Relaxed structures: I-42m Ag2ZnSnS4(001) on Pmc21 AlInN2(010) [wurtzite (10-10)]

3 cells of Ag2ZnSnS4(001) on 5 of AlInN2(010), with [010] along [001]; the film is strained by +0.5% and −1.5% in the plane and +0.6% along its normal. The learned potential PET-MAD placed the film on the substrate, for up to three pairs of terminations. DFT then relaxed up to 6 Å on each side of the interface, with the rest of the substrate held and the rest of the film rigid, and the same atoms of each slab alone.

The interface (24 Ag, 40 Al, 40 In, 80 N, 48 S, 12 Sn and 12 Zn atoms), relaxed in r2SCAN+rVV10:
256
Lattice="0 5.3682 0 -16.4402 0 0 0 0 60.48" pbc="T T F"
N -13.153 3.134 7.524
N -9.864 3.134 7.524
N -6.577 3.134 7.524
N -3.288 3.134 7.524
N 0 3.134 7.524
In -13.154 5.17 7.683
In -9.866 5.17 7.683
In -6.578 5.17 7.683
In -3.29 5.17 7.683
In -0.002 5.17 7.683
Al -14.796 2.661 8.307
Al -11.508 2.661 8.307
Al -8.22 2.661 8.307
Al -4.932 2.661 8.307
Al -1.644 2.661 8.307
N -14.798 0.783 8.546
N -11.51 0.783 8.546
N -8.222 0.783 8.546
N -4.934 0.783 8.546
N -1.646 0.783 8.546
N -14.797 3.475 10.072
N -11.509 3.475 10.072
N -8.221 3.475 10.072
N -4.933 3.475 10.072
N -1.645 3.475 10.072
Al -14.796 5.346 10.287
Al -11.508 5.346 10.287
Al -8.22 5.346 10.287
Al -4.932 5.346 10.287
Al -1.644 5.346 10.287
N -13.153 0.509 11.102
N -9.865 0.509 11.102
N -6.577 0.509 11.102
N -3.289 0.509 11.102
N -0.001 0.509 11.102
In -13.153 2.694 11.166
In -9.865 2.694 11.166
In -6.577 2.694 11.166
In -3.289 2.694 11.166
In -0.001 2.694 11.166
In -13.152 5.364 13.197
In -9.864 5.364 13.197
In -6.576 5.364 13.197
In -3.288 5.364 13.197
In 0 5.364 13.197
N -13.152 3.183 13.277
N -9.864 3.183 13.277
N -6.576 3.183 13.277
N -3.288 3.183 13.277
N 0 3.183 13.277
Al -14.796 2.673 14.14
Al -11.508 2.673 14.14
Al -8.22 2.673 14.14
Al -4.932 2.673 14.14
Al -1.644 2.673 14.14
N -14.796 0.796 14.293
N -11.508 0.796 14.293
N -8.22 0.796 14.293
N -4.932 0.796 14.293
N -1.644 0.796 14.293
N -14.796 3.481 15.836
N -11.508 3.481 15.836
N -8.22 3.481 15.836
N -4.932 3.481 15.836
N -1.644 3.481 15.836
Al -14.796 5.357 15.989
Al -11.508 5.357 15.989
Al -8.22 5.357 15.989
Al -4.932 5.357 15.989
Al -1.644 5.357 15.989
N -13.152 0.499 16.853
N -9.864 0.499 16.853
N -6.576 0.499 16.853
N -3.288 0.499 16.853
N 0 0.499 16.853
In -13.152 2.68 16.932
In -9.864 2.68 16.932
In -6.576 2.68 16.932
In -3.288 2.68 16.932
In 0 2.68 16.932
N -13.152 3.183 19.039
N -9.864 3.183 19.039
N -6.576 3.183 19.039
N -3.288 3.183 19.039
N 0 3.183 19.039
In -13.152 5.364 18.959
In -9.864 5.364 18.959
In -6.576 5.364 18.959
In -3.288 5.364 18.959
In 0 5.364 18.959
Al -14.796 2.673 19.902
Al -11.508 2.673 19.902
Al -8.22 2.673 19.902
Al -4.932 2.673 19.902
Al -1.644 2.673 19.902
N -14.796 0.796 20.055
N -11.508 0.796 20.055
N -8.22 0.796 20.055
N -4.932 0.796 20.055
N -1.644 0.796 20.055
N -14.796 3.481 21.599
N -11.508 3.481 21.599
N -8.22 3.481 21.599
N -4.932 3.481 21.599
N -1.644 3.481 21.599
Al -14.796 5.357 21.751
Al -11.508 5.357 21.751
Al -8.22 5.357 21.751
Al -4.932 5.357 21.751
Al -1.644 5.357 21.751
N -13.152 0.499 22.615
N -9.864 0.499 22.615
N -6.576 0.499 22.615
N -3.288 0.499 22.615
N 0 0.499 22.615
In -13.152 2.68 22.694
In -9.864 2.68 22.694
In -6.576 2.68 22.694
In -3.288 2.68 22.694
In 0 2.68 22.694
In -9.861 0 24.717
In -6.559 0.001 24.721
In -16.428 5.36 24.723
In -13.162 5.366 24.718
In -3.291 5.364 24.712
N -16.428 3.18 24.809
N -13.159 3.188 24.809
N -9.871 3.188 24.805
N -6.56 3.191 24.805
N -3.29 3.188 24.795
Al -8.21 2.665 25.628
Al -1.649 2.655 25.634
Al -14.789 2.658 25.673
Al -11.521 2.662 25.655
Al -4.918 2.664 25.667
N -14.793 0.784 25.823
N -11.515 0.788 25.774
N -8.21 0.795 25.77
N -4.921 0.791 25.802
N -1.641 0.785 25.768
N -8.217 3.485 27.343
N -1.666 3.461 27.339
N -14.785 3.469 27.414
N -11.523 3.474 27.396
N -4.904 3.484 27.407
Al -11.487 0.009 27.504
Al -8.231 0.007 27.505
Al -4.881 0.019 27.546
Al -1.685 5.357 27.489
Al -14.784 5.364 27.556
N -13.136 0.541 28.314
N -9.853 0.485 28.276
N -3.263 0.5 28.347
N -0.021 0.483 28.286
N -6.568 0.555 28.269
In -9.848 2.551 28.312
In -3.266 2.579 28.442
In -0.027 2.602 28.385
In -6.582 2.658 28.404
In -13.151 2.642 28.486
Ag -0.632 4.827 30.119
Ag -6.615 4.923 30.16
Ag -12.273 0.03 30.292
S -2.296 3.49 31.202
S -4.837 1.057 31.298
S -13.314 3.412 31.273
S -10.313 1.048 31.353
S -15.717 1.139 31.405
S -7.867 3.362 31.382
Zn -3.591 4.964 32.596
Zn -14.557 4.949 32.683
Zn -9.082 4.951 32.692
Sn -11.788 2.238 32.802
Sn -6.271 2.212 32.826
Sn -0.862 2.249 32.786
S -2.282 0.842 34.121
S -15.901 3.692 34.138
S -4.88 3.704 34.122
S -13.229 0.848 34.162
S -7.742 0.843 34.167
S -10.411 3.689 34.158
Ag -14.554 2.276 35.796
Ag -9.074 2.276 35.796
Ag -3.594 2.276 35.796
Ag -11.808 4.955 35.801
Ag -6.328 4.955 35.801
Ag -0.848 4.955 35.801
S -15.961 0.974 37.45
S -10.482 0.974 37.45
S -5.001 0.974 37.45
S -13.141 3.571 37.45
S -7.66 3.571 37.45
S -2.18 3.571 37.45
Sn -14.551 4.956 38.849
Sn -9.071 4.956 38.849
Sn -3.591 4.956 38.849
Zn -11.81 2.274 38.866
Zn -6.33 2.274 38.866
Zn -0.85 2.274 38.866
S -13.149 0.965 40.261
S -7.669 0.965 40.261
S -2.189 0.965 40.261
S -15.952 3.582 40.264
S -10.472 3.582 40.264
S -4.992 3.582 40.264
Ag -14.548 2.27 41.915
Ag -9.068 2.27 41.915
Ag -3.588 2.27 41.915
Ag -11.814 4.96 41.91
Ag -6.334 4.96 41.91
Ag -0.854 4.96 41.91
S -15.881 0.887 43.564
S -10.401 0.887 43.564
S -4.92 0.887 43.564
S -13.222 3.658 43.564
S -7.741 3.658 43.564
S -2.261 3.658 43.564
Sn -11.811 2.272 44.963
Sn -6.331 2.272 44.963
Sn -0.851 2.272 44.963
Zn -14.55 4.958 44.98
Zn -9.07 4.958 44.98
Zn -3.59 4.958 44.98
S -13.212 0.898 46.378
S -7.732 0.898 46.378
S -2.252 0.898 46.378
S -15.889 3.649 46.375
S -10.409 3.649 46.375
S -4.929 3.649 46.375
Ag -14.554 2.276 48.024
Ag -9.074 2.276 48.024
Ag -3.594 2.276 48.024
Ag -11.808 4.955 48.029
Ag -6.328 4.955 48.029
Ag -0.848 4.955 48.029
S -15.951 1.002 49.679
S -10.471 1.002 49.679
S -4.991 1.002 49.679
S -13.152 3.552 49.678
S -7.672 3.552 49.678
S -2.192 3.552 49.678
Zn -11.813 2.273 51.14
Zn -6.333 2.273 51.14
Zn -0.853 2.273 51.14
Sn -14.553 4.957 51.068
Sn -9.073 4.957 51.068
Sn -3.593 4.957 51.068
S -12.935 0.704 52.53
S -7.455 0.704 52.53
S -1.975 0.704 52.53
S -16.183 3.853 52.527
S -10.703 3.853 52.527
S -5.223 3.853 52.527
Ag -14.563 2.275 52.963
Ag -9.083 2.275 52.963
Ag -3.603 2.275 52.963

The strained slab of I-42m Ag2ZnSnS4(001) alone (24 Ag, 48 S, 12 Sn and 12 Zn atoms), relaxed in r2SCAN+rVV10:
96
Lattice="0 5.3682 0 -16.4402 0 0 0 0 35.84" pbc="T T F"
Ag -11.807 4.955 6.873
Ag -6.325 4.954 6.87
Ag -0.846 4.955 6.872
S -15.658 1.158 7.306
S -10.177 1.156 7.306
S -4.697 1.157 7.305
S -13.424 3.376 7.307
S -7.942 3.374 7.304
S -2.464 3.376 7.306
Zn -14.543 4.952 8.694
Zn -9.061 4.95 8.693
Zn -3.583 4.951 8.694
Sn -11.803 2.265 8.766
Sn -6.323 2.264 8.766
Sn -0.844 2.265 8.767
S -13.203 0.856 10.157
S -7.723 0.856 10.158
S -2.243 0.855 10.158
S -15.882 3.675 10.153
S -10.401 3.676 10.153
S -4.922 3.675 10.153
Ag -14.552 2.261 11.803
Ag -9.072 2.261 11.803
Ag -3.592 2.261 11.803
Ag -11.806 4.94 11.808
Ag -6.326 4.94 11.808
Ag -0.846 4.94 11.808
S -15.96 0.96 13.456
S -10.48 0.96 13.456
S -5 0.96 13.456
S -13.139 3.557 13.456
S -7.659 3.557 13.456
S -2.179 3.557 13.456
Zn -11.808 2.259 14.873
Zn -6.328 2.259 14.873
Zn -0.848 2.259 14.873
Sn -14.549 4.942 14.855
Sn -9.069 4.942 14.855
Sn -3.589 4.942 14.855
S -13.148 0.95 16.267
S -7.668 0.95 16.267
S -2.187 0.95 16.267
S -15.95 3.567 16.271
S -10.47 3.567 16.271
S -4.99 3.567 16.271
Ag -14.546 2.256 17.922
Ag -9.066 2.256 17.922
Ag -3.586 2.256 17.922
Ag -11.812 4.946 17.917
Ag -6.332 4.946 17.917
Ag -0.852 4.946 17.917
S -15.879 0.873 19.57
S -10.399 0.873 19.57
S -4.919 0.873 19.57
S -13.22 3.644 19.57
S -7.739 3.644 19.57
S -2.26 3.644 19.57
Sn -11.809 2.258 20.969
Sn -6.329 2.258 20.969
Sn -0.849 2.258 20.969
Zn -14.548 4.943 20.987
Zn -9.068 4.943 20.987
Zn -3.588 4.943 20.987
S -13.21 0.883 22.385
S -7.73 0.883 22.385
S -2.25 0.883 22.385
S -15.888 3.634 22.381
S -10.408 3.634 22.381
S -4.927 3.634 22.381
Ag -14.552 2.261 24.031
Ag -9.072 2.261 24.031
Ag -3.592 2.261 24.031
Ag -11.806 4.94 24.036
Ag -6.326 4.94 24.036
Ag -0.846 4.94 24.036
S -15.949 0.988 25.686
S -10.469 0.988 25.686
S -4.989 0.988 25.686
S -13.15 3.538 25.684
S -7.67 3.538 25.684
S -2.19 3.538 25.684
Zn -11.811 2.259 27.147
Zn -6.331 2.259 27.147
Zn -0.851 2.259 27.147
Sn -14.551 4.943 27.075
Sn -9.071 4.943 27.075
Sn -3.591 4.943 27.075
S -12.933 0.69 28.537
S -7.453 0.69 28.537
S -1.973 0.69 28.537
S -16.181 3.839 28.533
S -10.701 3.839 28.533
S -5.221 3.839 28.533
Ag -14.561 2.261 28.97
Ag -9.081 2.261 28.97
Ag -3.601 2.261 28.97
